Relaxed structures: amorphous Si62N38 at 2.360 g/cm³

A learned potential made each cell by melting and quenching, and DFT then relaxed it at 0 K.

A cell of the glass, at a fixed density (38 N and 62 Si atoms), relaxed in r2SCAN+rVV10:
100
Lattice="11.6953 0 0 0 11.6953 0 0 0 11.6953" pbc="T T T"
Si 6.632 3.772 0.031
Si 1.324 2.457 0.517
Si 1.655 4.793 0.503
Si 3.699 2.121 0.623
Si 9.391 2.129 0.678
Si 5.048 5.546 0.709
Si 7.038 1.606 0.81
Si 4.757 11.652 0.849
Si 11.455 6.135 0.936
Si 6.26 7.551 1.032
Si 2.584 10.55 1.184
Si 10.748 8.823 1.643
N 0.359 7.637 1.681
Si 0.49 11.542 1.838
Si 2.07 7.938 1.974
Si 9.569 5.179 2.098
Si 3.307 5.259 2.272
N 11.236 10.219 2.543
N 2.497 9.485 2.645
Si 1.006 1.952 2.806
Si 9.743 2.922 2.871
Si 3.905 2.987 2.85
Si 6.898 1.69 3.097
N 2.838 6.816 3.057
Si 5.408 10.768 3.203
Si 9.162 7.205 3.361
N 6.866 0 3.619
Si 6.875 8.512 3.559
N 2.46 2.425 3.706
N 5.408 2.526 3.703
N 11.273 2.529 3.677
N 8.335 2.417 3.826
Si 2.561 10.142 4.211
Si 11.213 10.106 4.26
N 4.017 11.131 4.341
Si 7.906 10.592 4.598
N 1.042 10.986 4.63
Si 2.734 7.217 4.796
N 9.714 10.91 4.837
N 10.047 6.735 4.91
N 1.167 6.652 5.303
Si 5.836 7.078 5.261
Si 2.524 2.728 5.42
Si 5.464 2.743 5.436
Si 11.306 2.78 5.395
Si 11.423 7.784 5.394
N 2.701 8.878 5.402
Si 8.373 2.768 5.522
N 4.155 6.462 5.453
N 9.836 3.698 5.725
N 1.083 3.62 5.827
Si 4.067 0.196 5.935
N 3.995 3.581 5.884
N 6.897 3.607 5.934
Si 1.108 0.202 6.119
N 2.577 1.14 6.135
N 5.54 1.117 6.133
Si 9.834 5.413 6.126
N 11.344 1.19 6.198
Si 9.876 0.231 6.274
N 8.446 1.248 6.416
Si 1.078 5.274 6.364
Si 7.024 0.158 6.487
Si 6.805 5.254 6.511
Si 4.044 5.176 6.646
N 11.254 5.54 7.128
N 8.382 5.713 7.058
N 11.298 8.257 7.12
Si 2.635 9.534 7.081
Si 6.292 8.479 7.173
N 3.988 10.678 7.191
N 1.185 10.592 7.27
N 2.502 5.445 7.391
N 8.062 8.509 7.469
N 9.987 10.789 7.618
N 5.45 5.374 7.679
Si 11.434 9.833 7.863
Si 5.509 10.469 8.074
Si 11.281 6.883 8.206
Si 8.507 10.024 8.173
Si 8.416 6.968 8.273
N 2.536 8.393 8.362
Si 2.483 6.602 8.67
Si 5.616 6.865 8.807
N 9.884 6.873 9.144
N 0.877 6.828 9.313
N 7.225 6.73 9.496
N 11.636 9.539 9.596
Si 1.328 8.488 9.741
Si 8.202 9.905 10.491
Si 5.818 10.53 10.523
Si 4.59 3.605 10.657
Si 3.333 5.579 10.683
Si 9.837 6.371 10.852
Si 4.974 8.335 10.891
Si 7.816 7.537 10.99
Si 10.65 10.197 10.973
Si 2.761 8.566 11.541
Si 11.214 0.82 11.64
Si 8.877 4.375 11.635

A cell of the glass, at a fixed density (38 N and 62 Si atoms), relaxed in r2SCAN+rVV10:
100
Lattice="11.6953 0 0 0 11.6953 0 0 0 11.6953" pbc="T T T"
Si 7.278 1.767 0.024
N 1.433 4.995 0.069
N 1.432 2.064 0.165
N 1.258 7.93 0.327
N 0.956 10.83 0.431
Si 4.878 0.447 0.561
N 10.657 6.426 0.636
N 5.673 2.009 0.725
Si 5.058 3.639 0.773
Si 5.283 6.561 0.956
N 3.531 6.476 1.168
N 3.313 0.557 1.277
N 8.081 0.708 1.252
N 3.38 9.444 1.252
Si 7.502 10.771 1.258
N 3.439 3.523 1.443
Si 2.56 5.019 1.414
Si 2.581 7.922 1.424
N 5.77 10.869 1.423
Si 9.688 1.289 1.499
Si 2.351 10.827 1.529
Si 2.478 2.069 1.55
N 5.897 5.021 1.611
N 5.879 8.034 1.725
Si 8.987 3.595 2.002
Si 4.92 9.485 2.072
Si 10.131 6.261 2.275
N 8.365 6.63 2.33
N 8.135 9.629 2.425
Si 7.39 8.045 2.633
N 10.229 4.593 2.689
Si 7.286 5.111 2.734
N 1.619 5.085 2.863
N 1.637 2.051 3.138
N 2.126 7.918 3.088
N 1.949 10.795 3.248
Si 10.458 0.28 3.471
N 11.207 7.019 3.509
Si 1.24 6.57 3.727
N 4.44 9.473 3.775
Si 1.089 0.486 3.945
Si 1.244 3.654 3.896
Si 9.102 9.997 3.94
Si 2.643 9.34 3.988
N 6.891 7.931 4.298
Si 10.54 4.108 4.36
Si 9.504 1.995 4.809
Si 7.203 6.264 4.925
Si 10.481 7.983 4.854
Si 5.501 8.774 4.985
Si 7.249 1.621 5.369
N 1.872 6.198 5.354
N 2.096 8.956 5.614
N 4.527 7.518 5.679
Si 7.679 10.892 5.698
Si 9.421 5.892 5.77
Si 2.175 4.497 5.903
Si 2.855 7.446 6.134
N 6.186 9.968 6.142
Si 0.494 8.95 6.446
Si 0.81 0.472 6.499
Si 5.531 6.378 6.63
Si 10.319 1.429 6.922
Si 4.344 4.33 6.908
N 0.306 10.548 7.128
Si 7.503 2.813 7.42
Si 5.753 10.301 7.83
Si 8.763 11.388 7.76
Si 8.872 4.772 7.877
Si 5.399 2.741 8.425
Si 10.596 3.207 8.387
Si 1.95 1.197 8.524
Si 2.942 7.221 8.47
Si 1.349 3.517 8.627
Si 5.268 7.855 8.606
N 7.164 11.156 8.591
Si 3.162 4.944 8.836
Si 0.739 7.897 8.845
Si 11.635 10.727 8.82
Si 4.354 0.494 8.918
N 9.845 10.663 9.061
N 0.674 0.44 9.57
N 0.649 9.428 9.671
Si 8.221 5.793 10.041
N 11.523 6.826 9.968
Si 4.966 4.32 10.186
Si 6.831 11.618 10.237
Si 5.994 6.453 10.363
Si 9.29 10.071 10.548
N 5.071 11.689 10.527
Si 10.357 2.744 10.691
Si 10.036 7.212 10.91
Si 0.878 3.507 10.982
N 7.776 10.389 11.193
Si 0.512 0.67 11.314
Si 8.487 3.825 11.445
N 10.295 8.983 11.357
Si 0.41 9.315 11.375
Si 0.513 6.418 11.531
N 10.542 1.158 11.614

A cell of the glass, at a fixed density (38 N and 62 Si atoms), relaxed in r2SCAN+rVV10:
100
Lattice="11.6953 0 0 0 11.6953 0 0 0 11.6953" pbc="T T T"
N 10.771 2.058 0.148
N 3.803 10.748 0.056
Si 11.373 0.412 0.15
N 1.43 0.563 0.406
Si 5.283 11.616 0.522
Si 4.611 7.14 0.621
Si 2.182 10.718 0.7
Si 10.294 5.584 0.77
Si 7.58 7.756 0.777
Si 9.936 9.498 1.109
Si 3.097 3.749 1.316
N 8.861 6.603 1.368
N 8.174 9.337 1.408
N 10.884 11.003 1.442
Si 10.564 3.228 1.475
Si 6.972 2.61 1.693
Si 4.726 1.885 1.878
N 0 5.949 1.855
N 3.389 7.261 1.982
Si 6.816 10.392 1.964
Si 0.838 4.362 2.145
N 10.906 8.718 2.301
N 1.827 9.984 2.259
Si 0.118 10.127 2.779
Si 3.599 5.723 3.019
Si 11.408 7.233 2.984
Si 2.558 8.513 2.976
Si 7.435 0.669 3.115
Si 8.556 6.372 3.148
Si 7.757 4.083 3.453
Si 9.814 2.971 3.788
Si 5.207 9.975 3.77
Si 5.106 0.652 3.868
N 1.141 7.832 3.871
N 10.108 6.64 4.004
N 3.759 8.926 4.15
Si 1.697 4.646 4.328
N 0.054 10.274 4.658
Si 7.181 7.541 4.826
Si 5.258 6.033 4.881
Si 8.964 1.1 4.963
Si 0.709 8.715 5.34
Si 6.302 3.974 5.415
Si 11.273 4.119 5.383
Si 4.797 2.054 5.744
Si 9.98 6.765 5.718
Si 6.451 9.737 5.7
Si 2.615 3.054 5.836
Si 3.737 8.423 5.819
Si 10.839 11.373 5.789
N 8.309 7.086 6.145
N 4.33 6.768 6.205
N 11.049 8.054 6.244
N 2.089 8.648 6.436
Si 0.401 2.143 6.49
N 10.476 5.262 6.477
N 4.866 9.435 6.611
N 10.503 10.624 7.431
Si 7.029 4.256 7.712
Si 10.685 8.867 7.717
Si 5.026 0.903 7.832
Si 4.722 6.429 7.897
Si 7.946 7.079 7.874
Si 2.144 3.55 8.082
Si 9.993 4.854 8.128
Si 4.62 10.278 8.069
Si 2.087 8.462 8.184
N 6.726 0.822 8.331
N 5.409 4.792 8.338
N 8.293 5.384 8.267
N 6.204 7.362 8.437
Si 10.771 2.603 8.463
N 9.232 8.177 8.529
N 9.473 1.426 8.602
N 2.98 6.891 8.596
Si 7.829 2.127 8.716
N 0.42 8.763 8.81
N 3.201 9.641 8.875
Si 9.946 11.489 8.959
Si 3.538 2.111 9.314
N 5.862 10.004 9.286
Si 2.138 5.617 9.519
N 8.544 10.673 9.649
Si 6.921 11.318 9.593
Si 5.073 3.839 9.842
Si 6.026 8.374 9.866
Si 8.897 8.984 10.065
Si 11.387 5.369 10.174
N 11.229 11.31 10.212
Si 0.148 9.599 10.356
Si 0.038 2.967 10.583
Si 3.379 9.489 10.6
N 7.518 8.169 10.753
N 6.298 0.58 10.943
Si 6.842 2.307 10.914
N 4.589 8.227 10.921
N 10.297 8.974 11.138
N 1.679 9.533 11.18
Si 2.114 1.974 11.28
Si 3.796 5.132 11.274

A cell of the glass, at a fixed density (38 N and 62 Si atoms), relaxed in r2SCAN+rVV10:
100
Lattice="11.6953 0 0 0 11.6953 0 0 0 11.6953" pbc="T T T"
Si 0.859 10.554 0.007
Si 6.922 0.301 0.057
Si 2 2.7 0.215
N 5.562 10.807 0.177
Si 11.12 3.169 0.448
Si 4.424 4.312 0.433
N 9.99 1.657 0.704
N 3.302 8.657 0.955
Si 3.981 11.349 0.985
Si 0.303 6.953 1.074
N 7.719 3.303 1.321
Si 4.39 7.401 1.275
N 4.06 5.695 1.373
N 4.829 3.158 1.616
N 7.418 0.635 1.696
Si 8.686 1.932 1.88
Si 10.929 5.148 1.982
Si 3.447 2.308 2.228
Si 2.625 9.717 2.175
Si 0.339 9.09 2.265
Si 6.344 3.511 2.394
N 4.364 0.66 2.54
Si 6.235 0.734 2.963
Si 4.627 5.642 3.024
N 4.657 7.377 3.001
N 6.257 5.042 3.162
N 9.12 2.231 3.576
N 6.417 2.294 3.617
N 3.531 9.791 3.688
Si 2.565 3.431 4.115
Si 10.065 5.884 4.068
N 5.987 11.197 4.098
Si 4.218 11.312 4.105
N 3.664 4.813 4.233
Si 4.237 8.355 4.322
Si 0.261 4.221 4.417
Si 10.66 2.208 4.53
Si 0.479 0.349 4.601
Si 7.736 2.742 4.667
Si 7.007 5.137 4.749
Si 11.129 7.879 4.729
N 8.506 6.065 4.987
N 5.666 8.808 5.226
N 3.224 7.33 5.399
Si 6.535 10.289 5.476
N 3.595 0.28 5.589
Si 2.292 1.531 5.587
Si 3.932 5.674 5.722
N 5.682 6.022 5.676
Si 1.514 7.52 5.927
N 9.963 8.166 6.125
N 8.152 10.477 6.171
Si 5.88 7.591 6.4
Si 8.797 6.884 6.549
Si 0.743 5.318 6.632
Si 10.057 2.631 6.762
Si 9.628 9.774 6.812
Si 0.009 11.011 6.768
N 5.863 11.119 6.841
Si 7.792 2.116 6.901
Si 4.2 11.293 7.146
N 7.421 7.721 7.154
Si 7.408 11.617 7.389
Si 2.764 4.626 7.652
Si 1.339 9.049 7.72
Si 2.047 2.319 7.81
Si 6.174 3.59 7.797
N 9.043 5.671 7.822
Si 10.492 4.651 7.862
N 5.026 7.983 7.883
Si 11.406 1.365 8.175
Si 3.755 9.182 8.253
N 9.409 9.835 8.636
Si 6.62 7.905 8.674
Si 7.744 5.036 8.861
Si 3.589 0.998 9.007
Si 11.643 7.5 9.043
Si 5.675 2.03 9.423
Si 7.974 10.534 9.369
N 6.846 6.419 9.503
N 10.439 1.671 9.691
N 6.782 9.289 9.731
Si 10.774 9.525 9.651
Si 10.135 3.461 9.988
Si 3.163 5.318 9.97
N 3.911 9.327 10.018
N 8.448 4.019 10.188
Si 5.588 6.164 10.635
Si 1.483 6.865 10.703
N 11.021 10.81 10.787
N 8.329 11.465 10.822
N 6.498 1.862 10.946
Si 5.453 9.294 10.889
Si 9.945 0.555 10.954
Si 2.477 0.555 11.095
N 3.101 3.89 11.106
Si 2.54 8.877 11.053
N 5.939 4.621 11.341
Si 7.248 3.469 11.355
N 5.493 7.64 11.63

A cell of the glass, at a fixed density (38 N and 62 Si atoms), relaxed in r2SCAN+rVV10:
100
Lattice="11.6953 0 0 0 11.6953 0 0 0 11.6953" pbc="T T T"
Si 2.198 8.718 0.051
N 1.037 7.432 0.469
Si 11.485 3.643 1.114
Si 2.675 4.05 1.236
Si 9.799 6.06 1.241
Si 8.986 10.383 1.25
Si 7.543 0.632 1.344
Si 10.336 1.06 1.359
Si 8.355 3.481 1.361
N 9.884 4.332 1.424
Si 4.314 1.694 1.518
N 1.089 4.715 1.611
N 8.783 1.84 1.721
N 2.691 2.365 1.735
N 8.271 6.75 1.746
Si 6.691 5.984 1.785
N 11.62 2.084 1.893
Si 0.979 6.439 1.911
Si 5.05 9.997 1.985
Si 2.643 10.102 2.043
N 10.371 11.184 2.099
N 6.941 4.273 2.245
N 4.006 4.737 2.186
N 10.994 6.677 2.401
Si 5.342 3.55 2.5
Si 8.418 8.388 2.45
N 1.49 11.441 2.466
Si 1.456 1.527 2.589
Si 5.773 0.309 2.765
N 5.567 6.857 2.882
N 2.315 6.943 3.01
Si 3.941 6.108 3.247
Si 11.684 10.772 3.175
N 0.222 9.058 3.338
Si 6.207 8.477 3.379
Si 10.537 7.973 3.511
Si 1.908 8.578 3.657
N 5.209 3.003 4.197
N 1.535 1.853 4.292
Si 5.508 1.347 4.751
N 11.334 11.446 4.788
N 4.085 5.586 4.921
N 4.033 0.657 5.386
Si 0.227 1.363 5.367
Si 4.683 4.033 5.45
Si 2.695 1.768 5.639
Si 6.423 9.55 5.719
Si 9.736 8.357 5.794
N 10.639 2.263 5.869
Si 2.794 8.85 5.929
Si 10.217 10.644 5.862
N 6.789 1.359 6.001
Si 4.312 10.694 6.046
N 3.392 3.247 6.32
Si 3.621 6.655 6.272
N 6.078 4.071 6.645
N 1.44 1.258 6.691
Si 7.449 11.506 6.743
N 9.218 0.02 6.848
Si 7.169 2.788 6.825
Si 9.956 1.686 7.239
N 2.32 5.768 7.161
N 5.097 6.695 7.206
Si 2.861 4.184 7.706
Si 6.154 8.024 7.714
N 8.552 2.72 7.807
Si 5.683 5.225 7.949
Si 10.571 7.524 7.89
Si 1.087 6.618 8.122
Si 1.18 1.776 8.3
Si 2.22 8.583 8.278
Si 4.76 11.053 8.298
N 6.618 11.421 8.302
N 11.152 1.617 8.626
N 1.638 3.447 8.668
N 4.273 4.517 8.736
Si 7.219 6.458 9.238
Si 2.814 0.402 9.441
Si 8.976 3.569 9.383
Si 5.063 9.099 9.503
Si 9.479 5.961 9.556
Si 11.072 9.192 9.643
N 0.806 5.894 9.726
Si 1.53 10.111 9.87
Si 7.399 11.438 9.904
Si 3.467 7.585 10.059
Si 10.663 2.162 10.217
Si 1.266 4.247 10.194
Si 3.999 5.258 10.324
Si 9.617 10.909 10.725
Si 0.005 7.108 10.806
Si 6.522 1.517 11.039
Si 7.311 3.675 10.959
N 0.074 3.307 11.063
Si 4.365 0.639 11.186
N 2.762 4.364 11.193
Si 6.105 5.668 11.195
N 10.167 6.382 11.229
N 10.392 0.782 11.278
Si 5.742 10.359 11.342

A cell of the glass, at a fixed density (38 N and 62 Si atoms), relaxed in r2SCAN+rVV10:
100
Lattice="11.6953 0 0 0 11.6953 0 0 0 11.6953" pbc="T T T"
Si 3.503 10.699 0.047
Si 4.577 5.8 0.121
Si 7.072 10.228 0.133
N 4.673 0.364 0.156
Si 6.538 3.344 0.232
N 3.091 4.708 0.208
N 5.96 8.895 0.217
Si 8.768 4.089 0.346
Si 10.004 7.945 1.19
Si 8.922 0.093 1.317
Si 1.74 0.897 1.382
Si 11.647 2.363 1.517
N 3.627 9.688 1.47
Si 4.592 1.351 1.574
N 3.034 2.1 1.629
N 4.637 6.797 1.65
Si 4.967 8.52 1.586
N 5.922 2.441 1.71
Si 2.668 3.832 1.7
N 7.214 11.167 1.655
N 0.876 3.855 1.865
Si 0.076 5.457 1.906
Si 9.368 5.65 2.078
N 1.781 11.421 2.734
N 4.567 0.092 2.989
Si 10.329 1.023 2.973
N 5.777 9.146 3.038
Si 3.186 10.449 2.958
Si 6.183 10.851 2.999
N 3.528 4.5 3.12
Si 4.798 5.802 3.099
Si 10.86 8.85 3.227
Si 6.252 3.15 3.27
N 6.259 4.887 3.341
Si 0.225 11.047 3.507
N 7.867 3.088 3.925
Si 0.457 6.928 3.851
Si 7.94 4.895 3.959
N 3.311 9.299 4.284
N 5.055 2.517 4.378
N 4.702 6.872 4.488
Si 4.962 8.59 4.465
N 6.42 11.491 4.614
Si 4.993 0.816 4.669
Si 9.148 2.164 4.698
Si 3.6 3.533 4.665
Si 2.091 8.181 5.128
Si 9.71 8.958 5.367
Si 11.046 5.78 5.82
Si 0.341 11.68 5.77
Si 3.73 6.509 5.898
N 5.881 9.038 5.891
N 8.691 10.388 5.856
Si 6.947 10.471 5.938
N 3.451 4.765 5.968
N 4.048 0.582 6.098
Si 2.554 1.624 6.087
Si 9.552 0.265 6.204
Si 8.649 5.771 6.174
Si 10.193 3.645 6.262
Si 0.241 9.369 6.292
N 4.459 7.033 7.424
Si 5.121 8.648 7.448
Si 2.591 4.31 7.457
N 6.424 11.114 7.473
N 2.627 2.555 7.585
Si 4.669 11.479 7.578
N 3.874 9.899 7.708
Si 0.511 5.376 7.837
Si 8.795 4.339 8.203
Si 9.406 0.751 8.537
Si 11.617 9.369 8.606
N 6.08 8.765 8.924
Si 7.075 10.214 8.882
N 4.518 0.83 8.978
N 3.264 4.94 8.97
Si 3.686 6.607 8.975
N 2.393 7.79 8.997
Si 2.793 9.485 9.031
Si 3.009 1.793 9.168
N 1.307 10.365 9.209
Si 0.748 7.273 9.325
Si 9.468 10.21 9.313
Si 8.081 2.401 9.677
Si 0.217 3.855 9.685
Si 11.194 1.596 9.782
Si 1.398 0.228 10.022
Si 2.62 3.996 10.345
Si 9.976 5.102 10.28
N 6.649 11.066 10.331
Si 5.582 0.73 10.397
Si 5.16 8.551 10.418
N 3.815 9.705 10.408
N 4.526 6.94 10.456
N 6.566 2.158 10.58
Si 11.455 6.666 11.484
Si 9.758 1.974 11.683
N 5.827 4.777 11.689
Si 9.328 9.861 11.658
N 1.988 11.585 11.662
